Relaxed point defects in In2C3N6 (P321)

Each is one defect in a periodic cell, named by the atoms that it adds and removes. Nearby atoms may have rearranged, and its site needn't be the most stable one. Unless it was free, the lattice is the bulk crystal's, which may come from another functional.

One interstitial In atom (C36In25N72, charge +3), relaxed in r2SCAN+rVV10:
133
Lattice="9.0403 5.2194 0 0 10.4388 0 0 0 19.3459" pbc="T T T"
C 7.965 7.071 0.036
C 2.142 10.441 0.035
C 7.975 13.799 0.038
C 1.851 3.21 0.051
C 5.333 5.217 0.05
C 1.859 7.228 0.051
N 4.877 8.52 1.21
N 8.268 10.407 1.211
N 4.93 12.401 1.211
N 1.845 3.231 1.29
N 5.316 5.208 1.289
N 8.043 6.93 1.281
N 1.874 7.224 1.29
N 1.977 10.444 1.28
N 8.055 13.943 1.283
In 9.039 5.221 2.335
In 3.069 1.78 2.394
In 0.001 6.892 2.393
In 5.963 6.995 2.393
In 5.989 3.459 2.488
In 3.053 8.688 2.487
In 9.035 8.745 2.489
N 0.965 1.723 3.543
N 7.066 5.203 3.542
N 1.005 8.747 3.541
N 7.192 8.36 3.612
N 3.638 10.477 3.615
N 7.247 12.494 3.615
N 4.178 3.202 3.674
N 0.673 5.225 3.675
N 4.184 7.25 3.677
C 1.062 1.583 4.788
C 7.139 5.353 4.786
C 6.938 8.544 4.807
C 0.837 8.732 4.786
C 3.928 10.605 4.809
C 7.216 12.178 4.808
C 3.928 3.35 4.871
C 0.933 5.367 4.87
C 4.178 6.951 4.872
N 1.184 1.427 5.976
N 3.646 3.46 6.049
N 7.212 5.534 5.976
N 1.175 5.559 6.046
N 4.226 6.644 6.047
N 0.643 8.703 5.975
N 6.661 8.674 5.985
N 4.182 10.779 5.987
N 7.243 11.868 5.985
In 3.013 5.218 7.249
In 6.026 10.438 7.186
In 9.037 5.219 7.286
In 6.014 6.983 7.372
In 3.039 12.184 7.372
In 9.03 12.159 7.372
N 2.322 3.49 8.479
N 4.853 5.491 8.481
N 1.861 6.68 8.481
N 7.871 6.66 8.474
N 5.343 8.741 8.465
N 1.831 10.732 8.472
N 7.836 10.703 8.465
N 4.895 11.876 8.466
N 8.373 13.927 8.472
C 2.073 3.611 9.675
C 4.875 5.211 9.676
C 2.092 6.836 9.677
C 8.113 6.821 9.67
C 5.088 8.859 9.661
C 1.852 10.441 9.668
C 7.864 10.418 9.659
C 5.128 12.039 9.66
C 8.115 14.053 9.67
N 4.859 9.021 10.849
N 7.837 10.133 10.847
N 5.388 12.156 10.848
N 1.85 3.778 10.864
N 4.843 4.929 10.863
N 2.352 6.946 10.864
N 8.385 6.935 10.853
N 1.818 10.149 10.851
N 7.883 14.227 10.854
In 3.019 8.7 12.019
In 9.038 8.704 12.018
In 6.024 13.914 12.019
In 3.016 5.216 12.147
In 0.003 10.436 12.17
In 6.03 10.436 12.162
N 0.654 1.76 13.325
N 4.202 3.767 13.308
N 1.163 4.917 13.306
N 7.191 4.906 13.327
N 3.677 6.973 13.307
N 1.198 8.991 13.328
N 7.225 8.988 13.327
N 4.175 10.127 13.326
N 6.683 12.199 13.326
C 0.925 1.87 14.51
C 4.167 3.487 14.495
C 0.944 5.086 14.494
C 6.962 5.08 14.514
C 3.939 7.078 14.494
C 1.164 8.701 14.513
C 7.199 8.683 14.509
C 3.929 10.3 14.509
C 6.963 12.325 14.508
N 1.166 2.03 15.706
N 4.186 3.209 15.691
N 0.7 5.208 15.692
N 6.708 5.204 15.71
N 4.172 7.229 15.691
N 1.186 8.413 15.708
N 7.234 8.376 15.699
N 3.652 10.423 15.701
N 7.212 12.504 15.698
In 3.022 1.754 16.827
In 0.015 6.942 16.827
In 6.011 6.953 16.827
In 0.021 3.493 16.904
In 6.01 3.478 16.907
In 3.029 8.673 16.905
N 4.903 8.448 18.102
N 8.319 10.45 18.103
N 4.872 12.407 18.103
N 1.855 3.18 18.179
N 5.358 5.227 18.179
N 1.839 7.238 18.179
N 7.86 7.248 18.196
N 2.355 10.442 18.196
N 7.876 13.611 18.199
C 4.887 8.48 19.322
C 8.299 10.427 19.322
C 4.899 12.409 19.323

One interstitial In atom (C36In25N72, charge +1), relaxed in r2SCAN+rVV10:
133
Lattice="9.0403 5.2194 0 0 10.4388 0 0 0 19.3459" pbc="T T T"
N 1.837 3.297 1.204
N 5.231 5.221 1.202
N 1.858 7.198 1.202
N 7.86 7.254 1.208
N 4.842 8.462 1.196
N 2.287 10.439 1.211
N 8.276 10.455 1.203
N 4.836 12.456 1.193
N 7.829 13.675 1.209
In 2.925 1.776 2.392
In 6.002 6.924 2.39
In 0.006 7.011 2.389
In 5.984 10.458 2.432
In 0.007 3.474 2.458
In 5.985 3.543 2.461
In 2.937 8.685 2.458
N 4.174 3.137 3.642
N 0.56 5.252 3.644
N 4.199 7.322 3.645
N 1.153 2.073 3.665
N 6.634 5.243 3.664
N 7.212 8.339 3.676
N 1.143 8.401 3.659
N 3.523 10.457 3.689
N 7.219 12.58 3.685
C 3.929 3.324 4.831
C 0.868 5.373 4.826
C 4.17 7 4.83
C 1.13 1.775 4.854
C 6.916 5.356 4.851
C 6.999 8.497 4.878
C 0.918 8.571 4.852
C 3.8 10.563 4.883
C 7.197 12.296 4.882
N 1.164 1.475 6.037
N 3.658 3.459 6.014
N 1.141 5.547 6.004
N 7.168 5.517 6.035
N 4.204 6.677 6.007
N 0.668 8.694 6.041
N 6.732 8.666 6.055
N 4.108 10.714 6.052
N 7.197 11.956 6.053
In 3 5.227 7.163
In 9.027 5.227 7.197
In 6.009 10.445 7.184
In 2.991 1.75 7.352
In 6.01 6.953 7.35
In 9.036 12.184 7.351
N 2.325 3.519 8.457
N 4.81 5.498 8.463
N 7.862 6.647 8.48
N 1.856 6.655 8.463
N 5.34 8.723 8.461
N 1.799 10.737 8.484
N 7.834 10.723 8.466
N 4.858 11.882 8.468
N 8.367 13.944 8.477
C 2.073 3.632 9.65
C 4.844 5.207 9.653
C 2.092 6.818 9.654
C 8.103 6.814 9.669
C 5.089 8.84 9.655
C 1.835 10.441 9.671
C 7.863 10.432 9.656
C 5.098 12.04 9.659
C 8.109 14.057 9.668
N 1.849 3.786 10.842
N 4.825 4.919 10.841
N 2.355 6.935 10.842
N 4.865 9.001 10.846
N 7.838 10.143 10.844
N 5.365 12.153 10.847
N 8.373 6.934 10.855
N 1.815 10.146 10.858
N 7.879 14.217 10.859
In 3.014 8.693 11.99
In 9.036 8.697 11.992
In 6.021 13.911 11.991
In 3.009 5.214 12.14
In 9.034 5.216 12.14
In 6.021 10.434 12.137
N 0.663 1.755 13.291
N 4.204 3.764 13.293
N 1.155 4.911 13.295
N 7.18 4.913 13.288
N 3.674 6.974 13.294
N 1.189 8.98 13.29
N 7.219 8.987 13.296
N 4.171 10.126 13.292
N 6.683 12.194 13.294
C 0.938 1.867 14.476
C 4.178 3.462 14.478
C 0.92 5.074 14.484
C 6.95 5.076 14.477
C 3.951 7.09 14.479
C 1.161 8.681 14.474
C 7.191 8.683 14.479
C 3.936 10.293 14.48
C 6.962 12.308 14.478
N 1.182 2.027 15.666
N 4.211 3.158 15.665
N 0.656 5.191 15.675
N 6.694 5.194 15.669
N 4.198 7.255 15.668
N 1.191 8.381 15.662
N 7.223 8.377 15.666
N 3.673 10.412 15.671
N 7.21 12.472 15.668
In 0.011 6.947 16.834
In 6.042 6.935 16.834
In 3.016 12.158 16.834
In 0.006 3.45 16.906
In 3.006 8.686 16.905
In 6.035 13.906 16.901
N 1.893 3.221 18.098
N 5.294 5.211 18.095
N 1.873 7.161 18.095
N 7.896 7.162 18.102
N 4.908 8.448 18.088
N 2.283 10.433 18.103
N 8.308 10.428 18.095
N 4.89 12.376 18.087
N 7.916 13.653 18.102
C 1.862 3.256 19.321
C 5.266 5.215 19.318
C 1.864 7.183 19.319
C 7.879 7.207 19.325
C 4.868 8.441 19.305
C 2.283 10.436 19.326
C 8.306 10.441 19.312
C 4.854 12.429 19.304
C 7.873 13.666 19.325

N in place of one C atom (C35In24N73, charge +1), loosely relaxed in r2SCAN+rVV10:
132
Lattice="9.0403 5.2194 0 0 10.4388 0 0 0 19.3459" pbc="T T T"
C 5.294 5.218 0
C 1.89 7.22 0.002
C 7.912 7.189 0.002
C 4.85 8.473 0.002
N 2.165 10.437 -0.001
C 8.308 10.439 0
C 7.916 13.691 -0.002
N 1.867 3.247 1.224
N 5.288 5.213 1.227
N 1.891 7.243 1.228
N 7.92 7.201 1.229
N 4.84 8.493 1.23
N 2.157 10.449 1.177
N 8.302 10.435 1.227
N 4.87 12.424 1.226
N 7.909 13.712 1.224
In 6.047 6.962 2.396
In 9.034 12.18 2.404
In 3.046 1.852 2.469
In 6.059 3.498 2.47
In 3.042 8.625 2.55
In 9.025 8.716 2.478
N 3.599 10.467 3.603
N 1.191 2.072 3.661
N 4.239 3.222 3.691
N 0.662 5.236 3.654
N 6.719 5.239 3.65
N 4.241 7.226 3.676
N 1.172 8.393 3.658
N 7.193 8.405 3.66
N 7.213 12.482 3.653
C 1.165 1.759 4.847
C 0.926 5.357 4.845
C 6.966 5.364 4.843
C 0.93 8.56 4.85
C 6.945 8.564 4.849
C 3.906 10.589 4.792
C 7.187 12.185 4.841
C 3.986 3.364 4.882
C 4.195 6.942 4.869
N 1.197 1.445 6.027
N 1.163 5.528 6.033
N 7.189 5.537 6.034
N 0.659 8.679 6.034
N 6.667 8.677 6.035
N 4.175 10.764 5.969
N 7.217 11.887 6.028
N 3.698 3.461 6.065
N 4.203 6.665 6.056
In 3.003 5.216 7.205
In 9.032 5.217 7.19
In 6.02 10.436 7.176
In 6.031 6.958 7.345
In 3.008 12.173 7.335
In 9.029 12.172 7.33
N 2.331 3.489 8.482
N 4.832 5.502 8.483
N 1.843 6.651 8.484
N 7.885 6.655 8.486
N 5.355 8.72 8.494
N 1.819 10.713 8.48
N 7.834 10.723 8.483
N 4.853 11.843 8.476
N 8.368 13.934 8.477
C 2.075 3.614 9.673
C 4.861 5.22 9.674
C 2.077 6.824 9.673
C 8.117 6.822 9.677
C 5.094 8.852 9.682
C 1.847 10.439 9.673
C 7.862 10.439 9.673
C 5.095 12.023 9.664
C 8.115 14.055 9.669
N 1.845 3.785 10.862
N 4.835 4.937 10.864
N 2.338 6.948 10.862
N 8.374 6.942 10.867
N 4.856 9.031 10.872
N 1.822 10.165 10.866
N 7.837 10.155 10.864
N 5.361 12.155 10.85
N 7.888 14.221 10.86
In 3.009 8.705 12.011
In 9.031 8.706 12.015
In 6.031 13.919 12
In 3.005 5.221 12.14
In 9.035 5.221 12.154
In 6.022 10.441 12.169
N 0.655 1.761 13.315
N 4.202 3.772 13.29
N 1.162 4.914 13.313
N 7.189 4.903 13.311
N 3.695 6.978 13.283
N 1.197 8.992 13.316
N 7.216 8.99 13.317
N 6.665 12.202 13.314
N 4.175 10.117 13.377
C 0.934 1.88 14.497
C 4.201 3.497 14.477
C 0.93 5.083 14.502
C 6.972 5.076 14.503
C 3.99 7.076 14.464
C 1.171 8.679 14.497
C 7.191 8.693 14.503
C 6.951 12.315 14.499
C 3.911 10.291 14.554
N 1.182 2.05 15.687
N 4.252 3.213 15.669
N 0.674 5.204 15.694
N 6.732 5.202 15.697
N 4.249 7.219 15.654
N 1.202 8.366 15.683
N 7.222 8.397 15.692
N 3.611 10.413 15.745
N 7.205 12.476 15.686
In 3.052 1.815 16.796
In 0.001 3.479 16.944
In 6.067 6.941 16.877
In 3.054 8.588 16.877
In 9.035 12.162 16.869
In 6.056 13.916 16.951
N 1.9 3.196 18.117
N 5.295 5.224 18.118
N 1.875 7.194 18.122
N 7.914 7.169 18.122
N 4.876 8.454 18.12
N 8.31 10.442 18.119
N 4.849 12.384 18.116
N 7.932 13.679 18.117
N 2.159 10.425 18.168
C 1.891 3.22 19.343
C 4.851 12.404 19.344

N in place of one In atom (C36In23N73, charge +2, atomic moments summing to 1.5 μB), loosely relaxed in r2SCAN+rVV10:
132
Lattice="9.0403 5.2194 0 0 10.4388 0 0 0 19.3459" pbc="T T T"
C 5.293 5.225 0.035
C 2.255 10.45 -0.001
C 4.87 12.419 0.038
C 7.907 13.672 0.028
N 7.9 6.755 1.148
N 7.944 10.67 1.147
N 2.173 3.448 1.161
N 1.887 7.153 1.229
N 4.924 8.498 1.228
N 2.234 10.45 1.23
N 5.261 5.21 1.261
N 4.882 12.403 1.265
N 7.9 13.684 1.254
In 2.889 1.815 2.394
In 0.008 6.797 2.404
In 6.158 7.026 2.39
In 3.02 8.697 2.462
In 6.015 13.91 2.504
N 9.036 8.694 3.265
N 0.978 2.49 3.705
N 4.166 3.143 3.685
N 0.357 4.812 3.711
N 6.654 5.244 3.682
N 4.452 7.509 3.722
N 1.269 8.046 3.723
N 7.697 8.336 3.703
N 3.317 10.534 3.726
N 7.248 12.488 3.684
C 0.978 2.041 4.893
C 3.931 3.327 4.869
C 0.749 5.034 4.9
C 6.938 5.361 4.863
C 4.314 7.084 4.866
C 0.97 8.376 4.868
C 7.308 8.566 4.891
C 3.755 10.629 4.869
C 7.205 12.186 4.866
N 1.123 1.523 5.961
N 1.127 5.421 5.965
N 7.195 5.541 6.05
N 4.246 6.695 6.023
N 0.67 8.629 6.026
N 6.788 8.706 5.958
N 4.127 10.767 6.026
N 3.659 3.46 6.058
N 7.229 11.876 6.053
In 3.063 5.23 7.187
In 5.99 10.477 7.185
In 9.023 15.606 7.185
In 3.028 1.769 7.381
In 6.043 6.928 7.377
In 9.003 12.178 7.382
N 1.859 6.634 8.416
N 5.372 8.73 8.412
N 1.801 10.727 8.416
N 2.298 3.523 8.453
N 4.842 5.495 8.496
N 7.927 6.681 8.452
N 7.845 10.671 8.456
N 4.871 11.883 8.498
N 8.357 13.936 8.495
C 2.108 6.808 9.61
C 5.101 8.858 9.607
C 1.829 10.426 9.611
C 2.063 3.639 9.653
C 4.865 5.206 9.688
C 8.148 6.828 9.651
C 7.867 10.405 9.654
C 5.112 12.046 9.69
C 8.101 14.061 9.689
N 1.851 3.799 10.844
N 2.384 6.933 10.79
N 8.398 6.933 10.841
N 4.859 9.03 10.79
N 1.803 10.129 10.792
N 7.839 10.137 10.845
N 4.838 4.921 10.874
N 5.377 12.163 10.875
N 7.872 14.227 10.875
In 0.001 3.477 11.999
In 3.015 8.699 11.97
In 6.028 13.918 12.045
In 0.001 0.001 12.153
In 3.014 5.217 12.15
In 6.029 10.437 12.152
N 0.688 1.763 13.284
N 4.2 3.773 13.326
N 1.141 4.939 13.277
N 7.197 4.914 13.329
N 3.663 6.988 13.285
N 1.208 8.991 13.283
N 7.209 8.957 13.279
N 4.172 10.116 13.285
N 6.685 12.188 13.33
C 0.95 1.883 14.474
C 4.173 3.469 14.511
C 0.912 5.098 14.468
C 6.949 5.085 14.515
C 3.943 7.107 14.471
C 1.178 8.689 14.47
C 7.183 8.675 14.469
C 3.929 10.292 14.472
C 6.96 12.318 14.515
N 1.183 2.052 15.664
N 4.207 3.163 15.697
N 0.656 5.212 15.66
N 6.671 5.208 15.703
N 4.191 7.275 15.659
N 1.206 8.39 15.657
N 7.214 8.391 15.66
N 3.661 10.417 15.661
N 7.209 12.501 15.701
In 0.03 6.963 16.838
In 3.016 12.15 16.849
In 6.019 3.478 16.949
In 6.017 6.973 16.851
In 3.02 8.694 16.938
In 9.037 8.704 16.902
N 1.857 3.231 18.086
N 1.864 7.19 18.118
N 7.908 7.222 18.087
N 4.899 8.456 18.117
N 2.276 10.446 18.12
N 8.333 10.445 18.084
N 7.914 13.641 18.147
N 5.336 5.248 18.154
N 4.844 12.44 18.156
C 2.007 3.332 19.311
C 7.904 7.01 19.308
C 1.875 7.169 19.343
C 4.914 8.478 19.343
C 8.157 10.549 19.305

N in place of one In atom (C36In23N73, charge -2), loosely relaxed in r2SCAN+rVV10:
132
Lattice="9.0403 5.2194 0 0 10.4388 0 0 0 19.3459" pbc="T T T"
C 5.324 5.272 0.038
C 1.895 7.151 0.038
C 8.201 10.491 0.051
C 4.641 12.689 0.229
N 1.692 3.978 0.969
N 5.532 5.363 1.243
N 7.993 7.331 1.198
N 4.95 8.642 1.182
N 2.013 10.259 1.172
N 8.072 13.76 1.215
N 2.044 7.192 1.252
N 8.163 10.593 1.266
N 4.732 12.89 1.462
N 3.705 2.615 2.398
In 0.217 3.481 2.436
In 0.165 6.981 2.39
In 6.108 7.173 2.388
In 6.345 3.695 2.502
In 3.085 8.929 2.466
N 4.364 3.13 3.507
N 4.266 7.332 3.623
N 7.307 8.557 3.64
N 1.069 2.036 3.713
N 0.752 5.261 3.651
N 6.8 5.431 3.684
N 1.314 8.415 3.706
N 4.029 10.38 3.68
N 7.424 12.659 3.713
C 3.925 3.318 4.662
C 0.969 5.375 4.846
C 4.25 7.004 4.798
C 7.049 8.637 4.832
C 1.107 1.785 4.883
C 7.029 5.443 4.885
C 1.034 8.575 4.883
C 4.104 10.526 4.865
C 7.309 12.281 4.869
N 3.678 3.463 5.852
N 1.172 5.523 6.046
N 4.279 6.673 5.984
N 6.766 8.689 6.028
N 7.271 11.913 6.036
N 1.212 1.49 6.096
N 7.214 5.488 6.091
N 0.717 8.685 6.064
N 4.219 10.729 6.097
In 3.071 5.216 7.112
In 6.052 10.444 7.172
In 0.078 10.471 7.191
In 3.06 12.162 7.236
In 0.043 6.974 7.338
In 6.06 6.981 7.309
N 2.465 3.507 8.437
N 4.865 5.523 8.484
N 1.91 6.644 8.463
N 7.895 6.656 8.49
N 5.419 8.715 8.494
N 1.866 10.771 8.538
N 7.865 10.751 8.501
N 4.9 11.891 8.513
N 8.438 13.957 8.509
C 2.134 3.602 9.61
C 4.866 5.191 9.662
C 2.118 6.78 9.66
C 8.095 6.783 9.687
C 5.122 8.807 9.677
C 1.862 10.432 9.709
C 7.876 10.423 9.679
C 5.113 12.016 9.705
C 8.13 14.045 9.689
N 1.838 3.736 10.795
N 4.808 4.854 10.841
N 2.35 6.875 10.859
N 8.323 6.871 10.887
N 4.858 8.947 10.865
N 1.801 10.088 10.886
N 7.83 10.093 10.858
N 5.356 12.101 10.909
N 7.857 14.179 10.877
In 2.998 8.636 12.023
In 9.037 8.63 11.986
In 6 13.86 12.038
In 2.996 5.134 12.147
In 6.009 10.381 12.175
In 9.026 15.594 12.178
N 0.674 1.704 13.262
N 4.181 3.7 13.346
N 1.127 4.85 13.29
N 3.655 6.9 13.304
N 1.164 8.898 13.32
N 7.211 8.921 13.304
N 4.155 10.055 13.313
N 7.164 4.843 13.351
N 6.667 12.136 13.361
C 0.884 1.804 14.47
C 4.11 3.348 14.521
C 0.826 5.028 14.467
C 6.867 5.003 14.53
C 3.882 7.024 14.502
C 1.094 8.578 14.501
C 7.143 8.603 14.484
C 3.88 10.231 14.498
C 6.88 12.243 14.563
N 0.489 5.157 15.633
N 1.07 1.94 15.664
N 4.106 3.011 15.697
N 6.533 5.118 15.701
N 4.089 7.194 15.695
N 1.087 8.266 15.683
N 7.136 8.291 15.668
N 3.575 10.358 15.671
N 7.069 12.394 15.763
In 5.933 6.889 16.893
In 8.941 12.091 16.931
In 5.872 3.419 17.022
In 2.908 8.631 16.975
In 8.947 8.633 16.951
In 2.878 12.082 16.955
N 1.784 3.175 18.002
N 7.798 7.08 18.112
N 4.832 8.398 18.091
N 2.23 10.371 18.076
N 7.812 13.657 18.125
N 5.131 5.199 18.171
N 1.759 7.124 18.158
N 8.229 10.377 18.163
N 4.747 12.438 18.382
C 1.753 3.55 19.196
C 7.898 7.205 19.33
C 4.893 8.518 19.312
C 2.136 10.319 19.327
C 7.935 13.712 19.342

N in place of one In atom (C36In23N73, charge +1, atomic moments summing to 0.7 μB), loosely relaxed in r2SCAN+rVV10:
132
Lattice="9.0403 5.2194 0 0 10.4388 0 0 0 19.3459" pbc="T T T"
C 5.269 5.227 0.032
C 4.914 12.389 0.05
C 7.927 13.722 0.042
N 2.203 3.431 1.142
N 7.926 10.68 1.126
N 7.891 6.772 1.16
N 1.898 7.146 1.225
N 4.912 8.494 1.225
N 2.231 10.445 1.229
N 5.237 5.207 1.259
N 4.938 12.355 1.278
N 7.939 13.763 1.27
In 2.929 1.829 2.347
In 9.018 12.028 2.345
In 6.138 7.01 2.369
In 3.003 8.703 2.444
In 6.032 13.904 2.461
N 9.034 8.693 3.259
N 0.983 2.491 3.706
N 4.189 3.146 3.687
N 0.352 4.817 3.707
N 6.639 5.241 3.684
N 4.442 7.511 3.72
N 1.25 8.046 3.71
N 7.692 8.332 3.71
N 3.323 10.545 3.717
N 7.247 12.495 3.688
C 0.98 2.042 4.891
C 3.946 3.326 4.867
C 0.746 5.038 4.891
C 6.927 5.359 4.862
C 4.31 7.09 4.864
C 0.96 8.372 4.856
C 7.307 8.563 4.896
C 3.755 10.634 4.861
C 7.204 12.191 4.866
N 1.122 1.526 5.962
N 1.124 5.418 5.962
N 4.245 6.703 6.024
N 0.668 8.622 6.02
N 6.792 8.704 5.967
N 4.122 10.766 6.023
N 3.666 3.457 6.057
N 7.187 5.537 6.05
N 7.227 11.88 6.056
In 3.062 5.225 7.181
In 5.987 10.483 7.183
In 9.022 15.605 7.176
In 3.025 1.767 7.377
In 6.044 6.927 7.381
In 9.003 12.172 7.379
N 1.86 6.631 8.415
N 5.372 8.732 8.42
N 1.798 10.724 8.417
N 2.301 3.52 8.451
N 4.839 5.497 8.499
N 7.925 6.675 8.455
N 7.841 10.675 8.464
N 4.863 11.878 8.501
N 8.366 13.934 8.498
C 2.111 6.807 9.609
C 5.099 8.861 9.615
C 1.826 10.421 9.611
C 2.061 3.638 9.65
C 4.86 5.204 9.691
C 8.149 6.827 9.653
C 7.862 10.402 9.661
C 5.11 12.042 9.693
C 8.105 14.065 9.69
N 1.845 3.799 10.84
N 2.388 6.934 10.789
N 8.399 6.935 10.842
N 4.854 9.034 10.797
N 1.799 10.122 10.793
N 7.833 10.127 10.849
N 4.831 4.914 10.875
N 5.381 12.16 10.876
N 7.87 14.236 10.874
In 0.003 3.477 12.024
In 3.008 8.699 11.989
In 6.027 13.913 12.059
In 0.004 0.002 12.178
In 3.005 5.214 12.168
In 6.029 10.437 12.179
N 0.691 1.761 13.272
N 4.2 3.773 13.328
N 1.139 4.945 13.268
N 7.192 4.915 13.332
N 3.677 6.99 13.279
N 1.199 8.974 13.282
N 7.207 8.96 13.283
N 4.16 10.127 13.284
N 6.689 12.19 13.33
C 0.954 1.883 14.467
C 4.185 3.47 14.516
C 0.91 5.103 14.464
C 6.943 5.085 14.52
C 3.952 7.115 14.467
C 1.168 8.671 14.471
C 7.188 8.671 14.475
C 3.918 10.303 14.474
C 6.963 12.327 14.517
N 1.189 2.054 15.65
N 4.227 3.163 15.698
N 0.654 5.216 15.651
N 6.662 5.207 15.705
N 4.196 7.288 15.654
N 1.193 8.37 15.657
N 7.227 8.381 15.661
N 3.651 10.431 15.661
N 7.213 12.516 15.698
In 0.014 3.491 16.948
In 0.006 6.947 16.878
In 6.018 6.977 16.856
In 3.006 8.701 16.933
In 3.021 12.173 16.876
In 6.031 13.912 16.983
N 1.866 3.196 18.071
N 1.879 7.182 18.115
N 7.89 7.193 18.091
N 4.895 8.469 18.115
N 2.266 10.435 18.119
N 8.322 10.441 18.063
N 5.313 5.254 18.152
N 4.879 12.423 18.168
N 7.923 13.677 18.16
C 2.028 3.307 19.299
C 7.885 7.002 19.315
C 1.89 7.161 19.34
C 4.907 8.484 19.34
C 2.247 10.439 19.343
C 8.146 10.552 19.29

N in place of one In atom (C36In23N73, charge -1, atomic moments summing to 0.7 μB), loosely relaxed in r2SCAN+rVV10:
132
Lattice="9.0403 5.2194 0 0 10.4388 0 0 0 19.3459" pbc="T T T"
C 1.897 7.153 0.044
C 8.228 10.484 0.049
C 4.653 12.59 0.257
N 1.769 3.899 1.011
N 5.53 5.379 1.195
N 7.998 7.331 1.199
N 4.955 8.661 1.199
N 2.047 10.28 1.168
N 8.101 13.774 1.194
N 2.054 7.189 1.258
N 8.208 10.576 1.266
N 4.806 12.84 1.494
N 3.777 2.484 2.415
In 0.209 3.489 2.44
In 0.17 6.981 2.395
In 6.114 7.2 2.387
In 6.393 3.738 2.486
In 3.08 8.92 2.466
N 4.388 3.158 3.459
N 4.268 7.325 3.638
N 7.311 8.565 3.647
N 1.107 2.073 3.735
N 0.758 5.266 3.667
N 6.805 5.458 3.659
N 1.309 8.422 3.705
N 4.016 10.367 3.709
N 7.417 12.672 3.691
C 3.899 3.302 4.619
C 4.24 6.989 4.808
C 7.039 8.647 4.835
C 1.127 1.811 4.903
C 0.974 5.379 4.861
C 7.028 5.467 4.864
C 1.03 8.586 4.882
C 4.09 10.537 4.89
C 7.304 12.293 4.85
N 3.653 3.493 5.777
N 4.26 6.657 5.997
N 6.739 8.699 6.027
N 7.27 11.922 6.015
N 1.218 1.51 6.115
N 1.172 5.528 6.063
N 7.207 5.508 6.069
N 0.714 8.698 6.063
N 4.215 10.771 6.116
In 3.046 5.247 7.141
In 0.062 0.044 7.187
In 6.05 10.458 7.174
In 0.028 6.989 7.333
In 6.051 6.991 7.311
In 3.036 12.141 7.283
N 2.472 3.519 8.418
N 4.846 5.531 8.494
N 1.882 6.658 8.483
N 7.882 6.667 8.482
N 5.399 8.726 8.489
N 1.846 10.76 8.546
N 7.85 10.766 8.498
N 4.895 11.923 8.511
N 8.412 13.969 8.493
C 2.135 3.612 9.595
C 4.849 5.19 9.67
C 2.096 6.783 9.681
C 8.086 6.787 9.68
C 5.108 8.81 9.674
C 1.85 10.419 9.717
C 7.863 10.43 9.675
C 5.099 12.027 9.708
C 8.113 14.047 9.676
N 1.835 3.743 10.775
N 4.796 4.846 10.847
N 2.336 6.867 10.878
N 8.323 6.868 10.879
N 4.849 8.938 10.864
N 1.795 10.075 10.892
N 7.819 10.092 10.852
N 5.333 12.096 10.913
N 7.849 14.168 10.868
In 2.996 8.634 12.035
In 9.026 8.63 11.981
In 6.001 13.85 12.038
In 2.99 5.135 12.164
In 6.001 10.37 12.174
In 9.02 15.586 12.169
N 0.666 1.699 13.251
N 1.129 4.83 13.283
N 7.15 4.845 13.33
N 3.654 6.896 13.312
N 1.157 8.896 13.328
N 7.208 8.92 13.305
N 4.151 10.054 13.315
N 4.179 3.692 13.377
N 6.667 12.13 13.357
C 0.874 1.81 14.456
C 0.832 5.015 14.461
C 6.868 5.013 14.51
C 3.879 7.022 14.51
C 1.093 8.578 14.509
C 7.141 8.61 14.488
C 3.877 10.232 14.499
C 4.13 3.348 14.551
C 6.884 12.241 14.557
N 1.058 1.961 15.649
N 0.502 5.149 15.628
N 4.141 3.003 15.731
N 6.551 5.134 15.685
N 4.085 7.194 15.703
N 1.091 8.27 15.693
N 7.132 8.308 15.674
N 3.574 10.36 15.673
N 7.082 12.395 15.756
In 5.933 6.897 16.887
In 2.839 12.072 16.917
In 8.952 12.079 16.918
In 5.916 3.422 16.983
In 2.914 8.635 16.98
In 8.948 8.636 16.957
N 1.78 3.157 18.019
N 5.138 5.156 18.129
N 7.796 7.075 18.113
N 4.822 8.373 18.114
N 2.244 10.379 18.07
N 7.794 13.639 18.112
N 1.753 7.132 18.166
N 8.234 10.379 18.161
N 4.738 12.401 18.423
C 1.786 3.504 19.222
C 5.33 5.265 19.34
C 7.899 7.202 19.331
C 4.891 8.513 19.33
C 2.157 10.333 19.321
C 7.937 13.712 19.326
